Relaxed crystal structures

LaRhTeO6 (P-31c), relaxed in r2SCAN+rVV10:
{"group": "P-31c", "cell": {"a": 5.228, "c": 10.338}, "sites": [["La", "2b", 0, 0, 0], ["Rh", "2c", "1/3", "2/3", 0.25], ["Te", "2d", "2/3", "1/3", 0.25], ["O", "12i", 0.0133, 0.3724, 0.6451]]}

SrPdTeO6 (P312), relaxed in r2SCAN+rVV10:
{"group": "P312", "cell": {"a": 5.181, "c": 5.381}, "sites": [["Sr", "1a", 0, 0, 0], ["Pd", "1d", "1/3", "2/3", 0.5], ["Te", "1f", "2/3", "1/3", 0.5], ["O", "6l", 0.3753, 0.0091, 0.702]]}

SrPdTeO6 (P-31c), relaxed in r2SCAN+rVV10:
{"group": "P-31c", "cell": {"a": 5.181, "c": 10.761}, "sites": [["Sr", "2b", 0, 0, 0], ["Pd", "2c", "1/3", "2/3", 0.25], ["Te", "2d", "2/3", "1/3", 0.25], ["O", "12i", 0.0091, 0.3753, 0.649]]}
